Relaxed structures from a DFT study of the 180° domain wall on (11-20) in wurtzite GaP

They can include metastable forms and reference structures, such as a clean host or a free molecule. Learned potentials proposed many of the starting structures, and made any amorphous part.

The unit cell (GaP), relaxed in r2SCAN+rVV10:
{"group": "P6_3mc", "cell": {"a": 3.831, "c": 6.322}, "sites": [["Ga", "2b", "1/3", "2/3", 0.0632], ["P", "2b", "1/3", "2/3", 0.4368]]}

The unit cell (GaP), relaxed in LDA:
{"group": "P6_3mc", "cell": {"a": 3.799, "c": 6.267}, "sites": [["Ga", "2b", "1/3", "2/3", 0.0631], ["P", "2b", "1/3", "2/3", 0.4369]]}

The unit cell (GaP), relaxed in HSE06:
{"group": "P6_3mc", "cell": {"a": 3.855, "c": 6.345}, "sites": [["Ga", "2b", "1/3", "2/3", 0.0629], ["P", "2b", "1/3", "2/3", 0.4371]]}

The unit cell (GaP), relaxed in r2SCAN:
{"group": "P6_3mc", "cell": {"a": 3.843, "c": 6.338}, "sites": [["Ga", "2b", "1/3", "2/3", 0.0631], ["P", "2b", "1/3", "2/3", 0.4369]]}

The unit cell (GaP), relaxed in PBEsol:
{"group": "P6_3mc", "cell": {"a": 3.833, "c": 6.319}, "sites": [["Ga", "2b", "1/3", "2/3", 0.0631], ["P", "2b", "1/3", "2/3", 0.4369]]}
